Relaxed structures: monolayer α-In2Se3 (tetrahedral In down) on WSi2(110)

The learned potential PET-MAD placed the sheet on the contact. DFT then relaxed the sheet and the contact's outer planes.

The sheet on a slab of the contact (In8Se12Si24W12), relaxed in r2SCAN+rVV10:
56
Lattice="8.0557 0 0 -4.0278 6.9764 0 0 0 29.709" pbc="T T F"
Si -0.666 1.153 6.998
Si 4.693 1.173 6.998
Si 0.666 3.498 6.998
Si 3.362 3.478 6.998
Si -3.362 5.824 6.998
Si -0.666 5.804 6.998
W 2.014 1.163 7.149
W -2.014 3.488 7.149
W 2.014 5.814 7.149
Si 2.679 0.01 9.249
Si -1.348 2.335 9.249
Si 1.348 2.316 9.249
Si -2.679 4.641 9.249
Si 2.679 4.661 9.249
Si 1.348 6.966 9.249
W 0 0 9.276
W 4.028 2.325 9.276
W 0 4.651 9.276
Si -0.666 1.153 11.521
W 2.014 1.163 11.489
Si 4.693 1.173 11.521
W -2.014 3.488 11.489
Si 0.666 3.498 11.521
Si 3.362 3.478 11.521
Si -3.362 5.824 11.521
Si -0.666 5.804 11.521
W 2.014 5.814 11.489
W 8.022 0.001 13.675
Si -1.342 2.326 13.67
W 4.053 2.361 13.676
W 0.036 4.593 13.703
Si 2.693 4.654 13.683
Si 1.393 2.255 13.788
Si -2.604 4.699 13.756
Si 1.26 6.938 13.752
Si 2.653 0.055 13.976
Se 4.568 3.275 16.143
Se 2.951 6.944 16.142
Se 0.573 3.718 16.175
Se -1.298 6.933 16.383
In -1.327 2.322 17.59
In 2.645 2.325 17.766
In 4.73 5.745 17.784
In 0.769 5.846 17.789
Se 4.772 1.127 19.384
Se 0.687 1.222 19.381
Se -1.392 4.581 19.387
Se 2.701 4.643 19.41
In 2.722 0.002 21.249
In 0.721 3.423 21.332
In 4.796 3.52 21.347
In 2.663 6.972 21.334
Se -1.298 2.303 22.648
Se 2.776 2.314 22.581
Se 0.664 5.768 22.584
Se -3.328 5.857 22.584

The sheet on a slab of the contact (In8Se12Si30W15), relaxed in r2SCAN+rVV10:
65
Lattice="8.0557 0 0 -4.0278 6.9764 0 0 0 31.9616" pbc="T T F"
Si 2.679 0.01 7.001
Si -1.348 2.335 7.001
Si 1.348 2.316 7.001
Si -2.679 4.641 7.001
Si 2.679 4.661 7.001
Si 1.348 6.966 7.001
W 0 0 7.151
W 4.028 2.325 7.151
W 0 4.651 7.151
Si -0.666 1.153 9.25
Si 4.693 1.173 9.25
Si 0.666 3.498 9.25
Si 3.362 3.478 9.25
Si -3.362 5.824 9.25
Si -0.666 5.804 9.25
W 2.014 1.163 9.28
W -2.014 3.488 9.28
W 2.014 5.814 9.28
W 0 0 11.508
Si 2.679 0.01 11.507
Si -1.348 2.335 11.507
Si 1.348 2.316 11.507
W 4.028 2.325 11.508
Si -2.679 4.641 11.507
W 0 4.651 11.508
Si 2.679 4.661 11.507
Si 1.348 6.966 11.507
W 2.014 1.163 13.727
W -2.014 3.488 13.727
W 2.014 5.814 13.727
Si -0.666 1.153 13.771
Si 4.693 1.173 13.771
Si 0.666 3.498 13.771
Si 3.362 3.478 13.771
Si -3.362 5.824 13.771
Si -0.666 5.804 13.771
W 0.03 0.04 15.925
Si 2.684 0.009 15.917
Si -1.343 2.334 15.931
W 4.064 2.267 15.943
W -0.039 4.649 15.922
Si 1.425 2.363 15.989
Si 5.297 4.605 15.989
Si 1.392 6.903 16.032
Si 2.651 4.707 16.206
Se 0.53 0.926 18.402
Se 4.596 1.388 18.427
Se -1.059 4.614 18.402
Se 2.736 4.596 18.63
In -1.325 6.964 19.845
In 0.712 3.402 20.028
In 4.808 3.515 20.031
In 2.637 6.962 20.012
Se 2.634 2.246 21.637
Se -3.278 5.759 21.64
Se 0.693 5.872 21.636
Se -1.321 2.307 21.657
In 2.73 4.639 23.499
In 4.76 1.075 23.585
In 0.776 1.185 23.595
In -1.366 4.634 23.583
Se 4.697 3.421 24.833
Se 0.703 3.523 24.831
Se 2.789 6.95 24.834
Se -1.292 6.942 24.899
